Relaxed structures: Cmc21 Si2N2O(010) on Fddd Ag2SO4(001)

2 cells of Si2N2O(010) on 3 of Ag2SO4(001), with [001] along [310]; the film is strained by +3.6% and −1.4% in the plane and −0.2% along its normal. The learned potential PET-MAD placed the film on the substrate, for up to three pairs of terminations. DFT then relaxed up to 6 Å on each side of the interface, with the rest of the substrate held and the rest of the film rigid, and the same atoms of each slab alone.

The interface (36 Ag, 56 N, 100 O, 18 S and 56 Si atoms), relaxed in r2SCAN+rVV10:
266
Lattice="-8.6615 -5.0776 0 8.6615 -5.0776 0 0 0 50.4" pbc="T T F"
O 2.289 -8.506 6.758
O -5.182 -6.733 6.76
O 0.593 -6.733 6.76
O -0.598 -3.429 6.758
O 5.176 -3.429 6.758
O -2.294 -1.655 6.76
S -4.33 -7.616 7.588
S 1.445 -7.616 7.588
S -1.443 -2.538 7.588
Ag -7.146 -5.847 7.681
Ag -1.372 -5.847 7.681
Ag 4.402 -5.847 7.681
Ag -4.394 -4.269 7.687
Ag 1.38 -4.269 7.687
Ag 7.154 -4.269 7.687
O -3.454 -6.748 8.45
O 2.321 -6.748 8.45
O -0.567 -1.671 8.45
O 0.577 -8.482 8.462
O -2.311 -3.404 8.462
O 3.464 -3.404 8.462
O -6.628 -5.943 10.049
O -0.854 -5.943 10.049
O 4.92 -5.943 10.049
O -4.922 -4.21 10.05
O 0.853 -4.21 10.05
O 6.627 -4.21 10.05
Ag 0.043 -8.341 10.833
Ag -2.936 -6.881 10.826
Ag 2.838 -6.881 10.826
Ag -2.844 -3.263 10.833
Ag 2.93 -3.263 10.833
Ag -0.049 -1.803 10.826
S -5.774 -5.077 10.902
S 0 -5.077 10.902
S 5.774 -5.077 10.902
O -4.93 -5.945 11.763
O 0.844 -5.945 11.763
O 6.618 -5.945 11.763
O -6.618 -4.21 11.763
O -0.844 -4.21 11.763
O 4.93 -4.21 11.763
O -0.599 -8.484 13.2
O -2.288 -6.749 13.2
O 3.487 -6.749 13.2
O -3.487 -3.407 13.2
O 2.288 -3.407 13.2
O 0.6 -1.671 13.2
S -1.444 -7.616 14.059
Ag -4.331 -5.776 14.059
Ag 1.444 -5.776 14.059
Ag 7.218 -5.776 14.059
Ag -7.218 -4.38 14.059
Ag -1.444 -4.38 14.059
Ag 4.331 -4.38 14.059
S -4.331 -2.539 14.059
S 1.444 -2.539 14.059
O -2.288 -8.484 14.917
O -0.599 -6.749 14.917
O 5.175 -6.749 14.917
O -5.175 -3.407 14.917
O 0.6 -3.407 14.917
O 2.288 -1.671 14.917
O 0.844 -9.287 16.355
O -3.731 -5.945 16.355
O 2.043 -5.945 16.355
O -2.043 -4.21 16.355
O 3.731 -4.21 16.355
O -0.844 -0.868 16.355
Ag -2.887 -8.314 17.213
Ag 2.887 -8.314 17.213
Ag 0 -6.918 17.213
S -2.887 -5.078 17.213
S 2.887 -5.078 17.213
Ag 0 -3.237 17.213
Ag -2.887 -1.841 17.213
Ag 2.887 -1.841 17.213
S 0 0 17.213
O -0.844 -9.287 18.071
O -2.043 -5.945 18.071
O 3.731 -5.945 18.071
O -3.731 -4.21 18.071
O 2.043 -4.21 18.071
O 0.844 -0.868 18.071
O -0.628 -3.472 19.508
O -2.15 -1.578 19.516
O 0.655 -6.759 19.601
O 4.993 -3.484 19.621
O 2.202 -8.624 19.673
O -5.159 -6.657 19.666
Ag 4.277 -5.864 20.314
Ag -1.548 -5.819 20.336
Ag 1.528 -4.431 20.284
Ag 7.231 -4.314 20.286
Ag -7.293 -5.825 20.362
S -1.415 -2.552 20.384
S 1.421 -7.659 20.516
Ag -4.296 -4.31 20.468
S 4.268 -2.539 20.525
O -2.344 -3.322 21.223
O -0.486 -1.787 21.272
O 0.478 -8.408 21.391
O -3.453 -6.874 21.389
O 2.341 -6.868 21.363
O 3.333 -3.314 21.395
O 6.719 -4.502 22.531
O 0.799 -4.439 22.474
O 4.814 -6.002 22.563
O -1.267 -5.692 22.648
O -6.59 -5.568 22.736
O -4.499 -4.364 22.991
S 5.693 -5.147 23.348
S -0.099 -5.186 23.351
Ag 0.234 -1.706 23.546
S -5.61 -5.005 23.637
Ag 2.674 -3.421 23.714
Ag -0.087 -8.63 23.776
Ag 2.872 -6.371 23.893
Ag -2.578 -7.154 23.972
O 0.57 -6.229 24.132
O 4.98 -4.176 24.183
O 6.422 -6.129 24.318
O -0.635 -4.128 24.37
O -5.159 -6.14 24.565
O -6.343 -4.028 24.564
Ag -3.057 -3.527 25.006
N 1.595 -3.134 25.629
N -0.353 -9.793 25.662
N 3.932 -7.268 25.693
N -2.768 -5.673 25.691
Si 7.138 -5.869 25.876
Si 0.015 -3.583 25.877
Si -4.352 -5.984 26.113
Si -5.793 -3.411 26.113
O -0.996 -2.321 26.074
O -1.026 -7.409 26.665
O 3.314 -4.869 26.68
O -5.158 -4.747 26.768
Si -0.09 -8.704 26.921
Si 4.252 -6.152 26.933
Si -1.647 -5.948 26.935
Si 2.667 -3.405 26.908
N 1.534 -8.097 27.081
N -4.686 -7.343 27.074
N 5.912 -5.625 27.059
N -0.372 -4.759 27.069
N -0.601 -9.422 28.43
N 3.721 -6.869 28.44
N -2.527 -6.056 28.447
N 1.787 -3.483 28.421
Si 2.06 -7.384 28.589
Si -3.795 -7.25 28.584
Si 6.42 -4.896 28.561
Si 0.515 -4.66 28.568
O 1.106 -6.126 28.918
O 5.448 -3.644 28.896
O -3.223 -3.622 29.349
O 1.133 -1.064 29.365
Si 0.527 -9.754 29.685
Si 4.856 -7.226 29.685
Si -2.268 -4.883 29.688
Si 2.07 -2.342 29.685
N 1.802 -8.57 29.824
N -4.938 -6.887 29.828
N 6.146 -6.059 29.816
N -0.624 -4.322 29.823
N -0.354 -9.862 31.175
N 3.977 -7.323 31.175
N -2.783 -5.6 31.176
N 1.548 -3.061 31.176
Si 2.687 -8.492 31.316
Si -4.43 -6.149 31.315
Si 7.017 -5.953 31.316
Si -0.1 -3.61 31.315
O -5.391 -4.889 31.651
O -1.061 -2.35 31.651
O -1.061 -7.428 32.09
O 3.27 -4.889 32.09
Si -0.099 -8.689 32.425
Si 4.231 -6.151 32.425
Si -1.642 -5.953 32.422
Si 2.689 -3.414 32.422
N 1.55 -8.14 32.568
N -4.684 -7.324 32.558
N 5.88 -5.601 32.568
N -0.353 -4.785 32.558
N -0.618 -9.408 33.915
N 3.713 -6.869 33.915
N -2.519 -6.054 33.914
N 1.812 -3.515 33.914
Si 2.066 -7.418 34.054
Si -3.81 -7.222 34.055
Si 6.396 -4.879 34.054
Si 0.521 -4.684 34.055
O 1.105 -6.159 34.391
O 5.436 -3.62 34.391
O -3.227 -3.619 34.829
O 1.104 -1.081 34.829
Si 0.524 -9.761 35.161
Si 4.854 -7.223 35.161
Si -2.265 -4.881 35.164
Si 2.066 -2.342 35.164
N 1.812 -8.593 35.297
N -4.947 -6.87 35.308
N 6.143 -6.055 35.297
N -0.616 -4.332 35.308
N -0.354 -9.862 36.653
N 3.977 -7.323 36.653
N -2.783 -5.6 36.655
N 1.548 -3.061 36.655
Si 2.687 -8.492 36.794
Si -4.43 -6.149 36.793
Si 7.017 -5.953 36.794
Si -0.1 -3.61 36.793
O -5.391 -4.889 37.13
O -1.061 -2.35 37.13
O -1.061 -7.428 37.568
O 3.27 -4.889 37.568
Si -0.099 -8.689 37.904
Si 4.231 -6.151 37.904
Si -1.642 -5.953 37.9
Si 2.689 -3.414 37.9
N 1.55 -8.14 38.047
N -4.684 -7.324 38.036
N 5.88 -5.601 38.047
N -0.353 -4.785 38.036
N -0.607 -9.423 39.39
N 3.724 -6.884 39.39
N -2.531 -6.034 39.39
N 1.799 -3.495 39.39
Si 2.071 -7.431 39.537
Si -3.816 -7.212 39.533
Si 6.402 -4.892 39.537
Si 0.514 -4.674 39.533
O 1.126 -6.146 39.867
O 5.457 -3.608 39.867
O -3.277 -3.649 40.454
O 1.054 -1.111 40.454
Si 0.519 -9.755 40.66
Si 4.85 -7.216 40.66
Si -2.26 -4.887 40.658
Si 2.071 -2.348 40.658
N 1.828 -8.618 40.765
N -4.962 -6.832 40.762
N 6.159 -6.079 40.765
N -0.631 -4.294 40.762
N -0.452 -9.745 42.139
N 3.878 -7.206 42.139
N -2.726 -5.741 42.129
N 1.605 -3.203 42.129
Si 2.65 -8.471 42.332
Si -4.427 -6.194 42.328
Si 6.981 -5.933 42.332
Si -0.097 -3.655 42.328
O -5.238 -4.805 42.595
O -0.908 -2.266 42.595
Si 0.001 -8.479 43.171
Si -1.411 -5.966 43.168
Si 4.331 -5.94 43.171
Si 2.92 -3.427 43.168
N 1.513 -8.062 43.484
N -4.642 -7.385 43.481
N 5.843 -5.524 43.484
N -0.311 -4.846 43.481
O -1.233 -7.519 43.617
O 3.098 -4.98 43.617

The strained slab of Cmc21 Si2N2O(010) alone (56 N, 28 O and 56 Si atoms), relaxed in r2SCAN+rVV10:
140
Lattice="-8.6615 -5.0776 0 8.6615 -5.0776 0 0 0 32" pbc="T T F"
O -5.555 -4.977 6.984
O -1.224 -2.438 6.983
N -0.347 -9.906 7.103
N 3.984 -7.368 7.103
N -2.818 -5.567 7.101
N 1.513 -3.028 7.101
Si -4.336 -5.953 7.429
Si -5.753 -3.428 7.431
Si -0.005 -3.414 7.429
Si -1.423 -0.889 7.431
O -0.902 -7.341 8.009
O 3.429 -4.802 8.009
Si -0.107 -8.738 8.276
Si 4.223 -6.199 8.276
Si -1.69 -5.941 8.275
Si 2.641 -3.403 8.275
N 1.599 -8.293 8.48
N -4.796 -7.206 8.472
N 5.929 -5.754 8.48
N -0.465 -4.668 8.472
N -0.639 -9.383 9.837
N 3.692 -6.845 9.837
N -2.513 -6.085 9.841
N 1.818 -3.546 9.841
Si 2.061 -7.43 9.949
Si -3.821 -7.223 9.948
Si 6.392 -4.891 9.949
Si 0.509 -4.684 9.948
O 1.038 -6.197 10.153
O 5.369 -3.658 10.153
O -3.223 -3.621 10.73
O 1.107 -1.083 10.73
Si 0.506 -9.762 11.069
Si 4.837 -7.223 11.069
Si -2.271 -4.898 11.072
Si 2.059 -2.359 11.072
N 1.791 -8.582 11.214
N -4.948 -6.888 11.216
N 6.122 -6.043 11.214
N -0.618 -4.35 11.216
N -0.362 -9.868 12.565
N 3.968 -7.329 12.565
N -2.792 -5.606 12.567
N 1.539 -3.067 12.567
Si 2.678 -8.498 12.706
Si -4.439 -6.155 12.705
Si 7.008 -5.959 12.706
Si -0.108 -3.616 12.705
O -5.4 -4.895 13.042
O -1.069 -2.357 13.042
O -1.07 -7.434 13.48
O 3.261 -4.895 13.48
Si -0.108 -8.696 13.816
Si 4.223 -6.157 13.816
Si -1.651 -5.959 13.813
Si 2.68 -3.421 13.813
N -4.692 -7.33 13.949
N -0.362 -4.791 13.949
N 1.541 -8.146 13.959
N 5.872 -5.607 13.959
N -0.626 -9.414 15.306
N 3.704 -6.875 15.306
N -2.528 -6.06 15.305
N 1.803 -3.521 15.305
Si 2.057 -7.424 15.445
Si -3.818 -7.229 15.445
Si 6.388 -4.886 15.445
Si 0.512 -4.69 15.445
O 1.096 -6.165 15.781
O 5.427 -3.626 15.781
O -3.235 -3.626 16.219
O 1.095 -1.087 16.219
Si 0.515 -9.768 16.552
Si 4.846 -7.229 16.552
Si -2.273 -4.887 16.555
Si 2.057 -2.349 16.555
N 1.804 -8.6 16.688
N -4.955 -6.877 16.698
N 6.134 -6.061 16.688
N -0.624 -4.338 16.698
N -0.362 -9.868 18.044
N 3.968 -7.329 18.044
N -2.792 -5.606 18.045
N 1.539 -3.067 18.045
Si 2.678 -8.498 18.185
Si -4.439 -6.155 18.184
Si 7.008 -5.959 18.185
Si -0.108 -3.616 18.184
O -5.4 -4.895 18.52
O -1.069 -2.357 18.52
O -1.07 -7.434 18.958
O 3.261 -4.895 18.958
Si -0.108 -8.696 19.294
Si 4.223 -6.157 19.294
Si -1.651 -5.959 19.291
Si 2.68 -3.421 19.291
N 1.541 -8.146 19.437
N -4.692 -7.33 19.427
N 5.872 -5.607 19.437
N -0.362 -4.791 19.427
N -0.616 -9.429 20.781
N 3.715 -6.89 20.781
N -2.54 -6.04 20.78
N 1.791 -3.502 20.78
Si 2.063 -7.437 20.928
Si -3.825 -7.219 20.924
Si 6.393 -4.899 20.928
Si 0.506 -4.68 20.924
O 1.118 -6.153 21.257
O 5.448 -3.614 21.257
O -3.286 -3.656 21.845
O 1.045 -1.117 21.845
Si -2.268 -4.893 22.048
Si 2.062 -2.354 22.048
Si 0.51 -9.761 22.05
Si 4.841 -7.223 22.05
N 1.82 -8.624 22.156
N -4.97 -6.839 22.153
N 6.151 -6.085 22.156
N -0.64 -4.3 22.153
N -0.461 -9.751 23.529
N 3.87 -7.212 23.529
N -2.734 -5.747 23.519
N 1.596 -3.209 23.519
Si 2.641 -8.478 23.722
Si -4.436 -6.2 23.718
Si 6.972 -5.939 23.722
Si -0.105 -3.661 23.718
O -5.247 -4.811 23.986
O -0.916 -2.272 23.986
Si -0.008 -8.485 24.561
Si -1.42 -5.972 24.558
Si 4.323 -5.947 24.561
Si 2.911 -3.433 24.558
N 1.504 -8.069 24.875
N -4.651 -7.391 24.871
N 5.835 -5.53 24.875
N -0.32 -4.853 24.871
O -1.241 -7.525 25.008
O 3.089 -4.986 25.008
